Relaxed structures: BaSn0.75Ti0.25O3/KTaO3 on KNb0.75Sb0.25O3(001)

Each layer is strained to the substrate's lattice, and an alloy is one ordered cell. In a superlattice, the layers' middles were held while the interfaces relaxed.

Bulk BaSn0.75Ti0.25O3, strained in its (001) plane, started from a⁻a⁻c⁻ tilts (BaSn0.75Ti0.25O3), relaxed in r2SCAN:
{"group": "P4/m", "cell": {"a": 5.64, "c": 8.362}, "sites": [["Ba", "4i", 0, 0.5, 0.2541], ["O", "2g", 0, 0, 0.2513], ["O", "2h", 0.5, 0.5, 0.2569], ["O", "4j", 0.2309, 0.2692, 0], ["O", "4k", 0.2528, 0.7406, 0.5], ["Sn", "1a", 0, 0, 0], ["Sn", "1b", 0, 0, 0.5], ["Sn", "1c", 0.5, 0.5, 0], ["Ti", "1d", 0.5, 0.5, 0.5]]}

A superlattice of the two layers (11 Ba, 13 K, 72 O, 8 Sn, 13 Ta and 3 Ti atoms), relaxed in r2SCAN:
120
Lattice="5.64 0 0 0 5.64 0 0.0002 -0.0006 48.9351" pbc="T T T"
Ta 2.82 2.819 -0.004
Sn 0 5.639 0.001
O 1.435 1.437 0.1
O 4.202 1.435 0.1
O 1.438 4.204 0.1
O 4.205 4.202 0.1
O 0 0 2.113
Ba 0 2.819 2.134
O 2.82 2.819 2.118
Ba 2.82 5.639 2.134
Sn 0 0 4.18
O 1.456 1.437 4.187
O 4.203 1.456 4.187
Ti 2.82 2.819 4.194
O 1.438 4.184 4.187
O 4.184 4.202 4.187
Ba 2.82 -0.001 6.239
Ba 0 2.82 6.239
O 2.82 2.82 6.215
O 0 0 6.26
Sn 0 0 8.362
O 4.122 1.303 8.363
O 1.303 1.518 8.362
Sn 2.82 2.82 8.362
O 4.337 4.122 8.363
O 1.518 4.337 8.362
O 0.001 0 10.464
Ba 2.82 0 10.488
Ba 0 2.82 10.488
O 2.82 2.82 10.511
Sn 0 0 12.544
O 1.462 1.426 12.544
O 4.214 1.462 12.543
Ti 2.82 2.82 12.544
O 1.427 4.177 12.544
O 4.178 4.213 12.543
O 0 -0.001 14.623
Ba 2.82 0 14.6
Ba 0 2.82 14.6
O 2.821 2.82 14.577
Sn 0 0 16.733
O 4.12 1.303 16.725
O 1.304 1.519 16.72
Sn 2.82 2.82 16.71
O 4.336 4.12 16.72
O 1.52 4.336 16.725
O 0 0 18.828
Ba 0 2.82 18.846
Ba 2.82 0 18.875
O 2.82 2.82 18.872
Ti 2.82 2.82 20.836
Sn 0 0 20.925
O 1.444 1.452 20.891
O 4.211 1.467 20.89
O 1.429 4.172 20.89
O 4.196 4.187 20.891
K 2.82 0 22.882
Ba 0 2.82 22.877
O 0 0 23.016
O 2.82 2.82 23.014
Ta 2.82 2.82 24.946
Ta 0 0 25.008
O 1.397 1.42 24.981
O 4.242 1.419 24.981
O 1.398 4.22 24.981
O 4.243 4.22 24.981
O 0 0 26.98
K 2.82 0 26.989
K 0 2.82 27.005
O 2.82 2.82 26.991
Ta 0 0 28.996
O 1.408 1.407 28.98
O 4.232 1.407 28.98
Ta 2.82 2.82 28.966
O 1.408 4.232 28.98
O 4.232 4.232 28.98
O 0 0 30.976
K 2.82 0 30.978
K 0 2.82 30.979
O 2.821 2.82 30.978
Ta 0 -0.001 32.973
O 1.41 1.41 32.972
O 4.23 1.409 32.974
Ta 2.82 2.819 32.973
O 1.41 4.23 32.972
O 4.23 4.229 32.974
O 0.001 -0.001 34.968
K 2.82 -0.001 34.968
K 0 2.819 34.968
O 2.819 2.819 34.968
Ta 0 -0.001 36.964
O 1.41 1.41 36.964
O 4.23 1.409 36.963
Ta 2.82 2.819 36.964
O 1.41 4.23 36.964
O 4.23 4.229 36.963
K 2.82 0 38.959
O 5.639 -0.001 38.959
K 0 2.82 38.959
O 2.821 2.819 38.959
Ta 2.82 2.82 40.947
Ta 0 0 40.962
O 1.411 1.411 40.953
O 4.229 1.411 40.953
O 1.411 4.229 40.953
O 4.229 4.229 40.953
O 0 0 42.945
K 2.82 0 42.948
K 0 2.82 42.948
O 2.82 2.82 42.951
O 1.414 1.415 44.942
O 4.226 1.414 44.941
Ta 2.82 2.819 44.927
O 1.415 4.226 44.942
O 4.226 4.226 44.941
Ta 0 -0.001 44.961
O 0 0 46.9
K 2.82 0 46.944
K 0 2.82 46.945
O 2.82 2.82 46.968
